Relaxed surfaces of B6Sb (R-3m)

Miller indices refer to the conventional cell with roughly a = 6.4 Å, c = 12.1 Å. A slab's termination, or an adsorbate's site, needn't be the most stable one. Unless it was free, the lattice is the bulk crystal's, which may come from another functional.

A (10-11) slab (144 B and 24 Sb atoms), relaxed in r2SCAN:
168
Lattice="8.8605 0 0 0 12.8883 0 0 0 28.3564" pbc="T T F"
Sb 2.997 3.216 6.785
Sb 5.546 6.438 6.81
Sb 2.997 9.66 6.785
Sb 5.546 12.882 6.81
B 5.178 3.216 7.818
B 6.984 3.216 7.816
B 1.581 6.438 7.796
B 5.178 9.66 7.818
B 6.984 9.66 7.816
B 1.581 12.882 7.796
B 3.37 6.438 7.884
B 3.37 12.882 7.884
B 6.231 1.756 8.144
B 6.231 4.676 8.144
B 6.231 8.2 8.144
B 6.231 11.12 8.144
B 2.345 1.464 8.163
B 2.345 4.968 8.163
B 2.345 7.908 8.163
B 2.345 11.412 8.163
B 0.573 1.034 8.828
B 0.573 5.398 8.828
B 0.573 7.478 8.828
B 0.573 11.842 8.828
B 7.968 2.211 8.913
B 7.968 4.221 8.913
B 7.968 8.655 8.913
B 7.968 10.665 8.913
B 4.902 2.207 9.267
B 4.902 4.225 9.267
B 4.902 8.651 9.267
B 4.902 10.669 9.267
B 3.625 0.976 9.366
B 3.625 5.456 9.366
B 3.625 7.42 9.366
B 3.625 11.9 9.366
B 1.997 1.39 9.904
B 6.511 1.823 9.912
B 6.511 4.609 9.912
B 1.997 5.042 9.904
B 1.997 7.834 9.904
B 6.511 8.267 9.912
B 6.511 11.053 9.912
B 1.997 11.486 9.904
B 1.034 6.438 10.272
B 1.034 12.882 10.272
B 5.662 3.216 10.501
B 5.662 9.66 10.501
B 7.401 3.216 10.636
B 7.401 9.66 10.636
B 2.798 6.438 10.736
B 2.798 12.882 10.736
Sb 6.368 6.438 11.048
Sb 6.368 12.882 11.048
Sb 1.899 3.216 11.053
Sb 1.899 9.66 11.053
Sb 8.776 6.438 12.142
Sb 8.776 12.882 12.142
Sb 4.329 3.216 12.191
Sb 4.329 9.66 12.191
B 7.833 3.216 12.467
B 3.266 6.438 12.532
B 7.833 9.66 12.467
B 3.266 12.882 12.532
B 5.091 6.438 12.803
B 5.091 12.882 12.803
B 0.744 3.216 12.876
B 0.744 9.66 12.876
B 4.169 1.358 13.276
B 8.656 1.842 13.276
B 8.656 4.59 13.276
B 4.169 5.074 13.276
B 4.169 7.802 13.276
B 8.656 8.287 13.276
B 8.656 11.034 13.276
B 4.169 11.518 13.276
B 7.051 2.234 13.995
B 7.051 4.198 13.995
B 7.051 8.678 13.995
B 7.051 10.642 13.995
B 2.617 0.971 14.087
B 2.617 5.461 14.087
B 2.617 7.415 14.087
B 2.617 11.905 14.087
B 5.711 0.971 14.181
B 5.711 5.461 14.181
B 5.711 7.415 14.181
B 5.711 11.905 14.181
B 1.277 2.234 14.273
B 1.277 4.198 14.273
B 1.277 8.678 14.273
B 1.277 10.642 14.273
B 4.159 1.358 14.992
B 8.533 1.842 14.992
B 8.533 4.59 14.992
B 4.159 5.074 14.992
B 4.159 7.802 14.992
B 8.533 8.287 14.992
B 8.533 11.034 14.992
B 4.159 11.518 14.992
B 7.584 3.216 15.393
B 7.584 9.66 15.393
B 3.237 6.438 15.466
B 3.237 12.882 15.466
B 5.061 6.438 15.737
B 5.061 12.882 15.737
B 0.495 3.216 15.802
B 0.495 9.66 15.802
Sb 3.999 3.216 16.078
Sb 8.412 6.438 16.127
Sb 3.999 9.66 16.078
Sb 8.412 12.882 16.127
Sb 6.428 3.216 17.215
Sb 1.96 6.438 17.22
Sb 6.428 9.66 17.215
Sb 1.96 12.882 17.22
B 5.53 6.438 17.532
B 5.53 12.882 17.532
B 0.927 3.216 17.633
B 0.927 9.66 17.633
B 2.665 3.216 17.768
B 2.665 9.66 17.768
B 7.294 6.438 17.997
B 7.294 12.882 17.997
B 6.33 1.39 18.364
B 1.817 1.823 18.357
B 1.817 4.609 18.357
B 6.33 5.042 18.364
B 6.33 7.834 18.364
B 1.817 8.267 18.357
B 1.817 11.053 18.357
B 6.33 11.486 18.364
B 4.703 0.976 18.902
B 4.703 5.456 18.902
B 4.703 7.42 18.902
B 4.703 11.9 18.902
B 3.425 2.207 19.001
B 3.425 4.225 19.001
B 3.425 8.651 19.001
B 3.425 10.669 19.001
B 7.755 1.034 19.44
B 0.36 2.211 19.355
B 0.36 4.221 19.355
B 7.755 5.398 19.44
B 7.755 7.478 19.44
B 0.36 8.655 19.355
B 0.36 10.665 19.355
B 7.755 11.842 19.44
B 5.983 1.464 20.106
B 2.097 1.756 20.125
B 2.097 4.676 20.125
B 5.983 4.968 20.106
B 5.983 7.908 20.106
B 2.097 8.2 20.125
B 2.097 11.12 20.125
B 5.983 11.412 20.106
B 4.957 6.438 20.385
B 4.957 12.882 20.385
B 1.343 3.216 20.453
B 3.149 3.216 20.451
B 6.747 6.438 20.472
B 1.343 9.66 20.453
B 3.149 9.66 20.451
B 6.747 12.882 20.472
Sb 5.331 3.216 21.483
Sb 2.782 6.438 21.458
Sb 5.331 9.66 21.483
Sb 2.782 12.882 21.458
